Relaxed structures: Fm-3m Al(100) on Pnnm OsAs2(101)

5 cells of Al(100) on 1 of OsAs2(101), with [031] along [010]; the film is strained by −1.4% and −1.5% in the plane and +1.8% along its normal. The learned potential PET-MAD placed the film on the substrate, for up to three pairs of terminations. DFT then relaxed up to 6 Å on each side of the interface, with the rest of the substrate held and the rest of the film rigid, and the same atoms of each slab alone.

The interface (30 Al, 36 As and 18 Os atoms), relaxed in r2SCAN+rVV10:
84
Lattice="6.1967 0 0 0 6.2004 0 0 0 48" pbc="T T F"
As 0.846 1.77 6.979
As 2.245 4.871 6.971
Os 3.012 2.647 7.466
Os 0.082 5.747 7.465
As 3.945 0.378 7.578
As 5.348 3.477 7.58
As 0.824 0.281 9.586
As 2.271 3.384 9.586
Os 3.107 1.085 10.018
Os 6.185 4.184 10.018
As 5.355 1.913 10.437
As 3.938 5.016 10.435
As 2.269 1.863 12.199
As 0.829 4.963 12.199
Os 0 2.668 12.65
Os 3.098 5.769 12.65
As 5.368 0.374 13.101
As 3.927 3.474 13.101
As 2.269 0.385 14.841
As 0.829 3.485 14.841
Os 0 1.19 15.292
Os 3.098 4.29 15.292
As 3.927 1.996 15.743
As 5.368 5.096 15.743
As 0.829 2.007 17.483
As 2.269 5.107 17.483
Os 3.098 2.812 17.934
Os 0 5.913 17.934
As 3.927 0.518 18.385
As 5.368 3.618 18.385
As 0.829 0.529 20.125
As 2.269 3.629 20.125
Os 3.098 1.334 20.576
Os 0 4.434 20.576
As 5.368 2.14 21.027
As 3.927 5.24 21.027
As 2.269 2.151 22.767
As 0.829 5.251 22.767
Os 0 2.956 23.218
Os 3.098 6.056 23.218
As 5.368 0.662 23.669
As 3.927 3.762 23.669
As 2.271 0.663 25.408
As 0.829 3.756 25.41
Os 0.004 1.472 25.866
Os 3.093 4.569 25.861
As 3.929 2.289 26.297
As 5.374 5.374 26.293
As 0.865 2.211 28.093
As 2.208 5.311 28.067
Os 3.098 3.087 28.515
Os 6.174 6.182 28.492
As 3.878 0.745 28.817
As 5.397 3.841 28.938
Al 1.065 0.608 30.796
Al 2.389 4.33 30.756
Al 4.879 5.699 30.841
Al 3.492 1.972 30.934
Al 6.09 3.121 31.174
Al 2.941 0.018 32.833
Al 5.408 1.239 32.913
Al 1.736 2.483 32.939
Al 4.167 3.785 32.917
Al 0.506 5.019 32.911
Al 1.102 0.655 34.931
Al 3.582 1.888 34.928
Al 6.06 3.125 34.929
Al 2.328 4.378 34.928
Al 4.817 5.604 34.92
Al 2.965 0.028 36.968
Al 5.444 1.268 36.968
Al 1.726 2.508 36.968
Al 4.204 3.748 36.968
Al 0.486 4.988 36.968
Al 1.103 0.647 39.006
Al 3.582 1.887 39.006
Al 6.061 3.127 39.006
Al 2.342 4.367 39.006
Al 4.821 5.607 39.006
Al 2.963 0.026 41.057
Al 5.442 1.266 41.057
Al 1.724 2.506 41.057
Al 4.202 3.746 41.057
Al 0.484 4.986 41.057

The slab of Pnnm OsAs2(101) alone (36 As and 18 Os atoms), relaxed in r2SCAN+rVV10:
54
Lattice="6.1967 0 0 0 6.2004 0 0 0 35.84" pbc="T T F"
As 0.846 1.77 6.965
As 2.245 4.871 6.958
Os 3.012 2.647 7.453
Os 0.082 5.747 7.452
As 3.945 0.378 7.565
As 5.348 3.477 7.567
As 0.824 0.281 9.572
As 2.271 3.384 9.573
Os 3.107 1.085 10.004
Os 6.185 4.184 10.005
As 5.355 1.913 10.423
As 3.938 5.016 10.422
As 2.269 1.863 12.186
As 0.829 4.963 12.186
Os 0 2.668 12.637
Os 3.098 5.769 12.637
As 5.368 0.374 13.087
As 3.927 3.474 13.087
As 2.269 0.385 14.828
As 0.829 3.485 14.828
Os 0 1.19 15.279
Os 3.098 4.29 15.279
As 3.927 1.996 15.729
As 5.368 5.096 15.729
As 0.829 2.007 17.47
As 2.269 5.107 17.47
Os 3.098 2.812 17.921
Os 0 5.913 17.921
As 3.927 0.518 18.371
As 5.368 3.618 18.371
As 0.829 0.529 20.112
As 2.269 3.629 20.112
Os 3.098 1.334 20.563
Os 0 4.434 20.563
As 5.368 2.14 21.013
As 3.927 5.24 21.013
As 2.269 2.151 22.754
As 0.829 5.251 22.754
Os 0 2.956 23.205
Os 3.098 6.056 23.205
As 5.368 0.662 23.655
As 3.927 3.762 23.655
As 2.268 0.648 25.41
As 0.833 3.748 25.409
Os 0.021 1.482 25.843
Os 3.08 4.583 25.844
As 3.943 2.272 26.258
As 5.355 5.372 26.259
As 0.861 2.145 28.18
As 2.241 5.245 28.18
Os 3.192 2.989 28.385
Os 6.107 6.089 28.385
As 3.948 0.756 28.873
As 5.352 3.856 28.874

The strained slab of Fm-3m Al(100) alone (30 Al atoms), relaxed in r2SCAN+rVV10:
30
Lattice="6.1967 0 0 0 6.2004 0 0 0 24" pbc="T T F"
Al 1.088 0.626 7.038
Al 3.567 1.866 7.038
Al 6.045 3.106 7.038
Al 2.327 4.346 7.038
Al 4.806 5.586 7.038
Al 2.947 0.006 9.044
Al 5.426 1.246 9.044
Al 1.708 2.486 9.044
Al 4.186 3.726 9.044
Al 0.468 4.966 9.044
Al 1.088 0.626 11.032
Al 3.567 1.866 11.032
Al 6.046 3.106 11.032
Al 2.328 4.346 11.032
Al 4.806 5.586 11.032
Al 2.948 0.006 13.018
Al 5.426 1.246 13.018
Al 1.708 2.486 13.018
Al 4.187 3.726 13.018
Al 0.469 4.966 13.018
Al 1.086 0.625 15.056
Al 3.564 1.865 15.056
Al 6.043 3.105 15.056
Al 2.325 4.345 15.056
Al 4.804 5.585 15.056
Al 2.945 0.004 17.107
Al 5.424 1.244 17.107
Al 1.706 2.484 17.107
Al 4.185 3.724 17.107
Al 0.467 4.964 17.107
